Relaxed structures from a DFT study of gaseous S(OH); name: hydroxosulfur

They can include metastable forms and fragments. An ion may have rearranged or come apart. Learned potentials proposed many of the starting structures.

The neutral form of S(OH) (1 H, 1 O and 1 S atoms, doublet), relaxed in ωB97X-D3(BJ):
3
pbc="F F F"
S -0.667 0.436 -0.933
O 0.004 0.131 0.517
H 0.663 -0.567 0.416

The cation of S(OH) (1 H, 1 O and 1 S atoms, charge +1, triplet), relaxed in ωB97X-D3(BJ):
3
pbc="F F F"
S -0.676 0.439 -0.923
O 0.001 0.135 0.413
H 0.675 -0.574 0.51

The anion of S(OH) (1 H, 1 O and 1 S atoms, charge -1, singlet), relaxed in ωB97X-D3(BJ):
3
pbc="F F F"
S -0.661 0.47 -0.997
O 0.01 0.108 0.594
H 0.651 -0.578 0.403
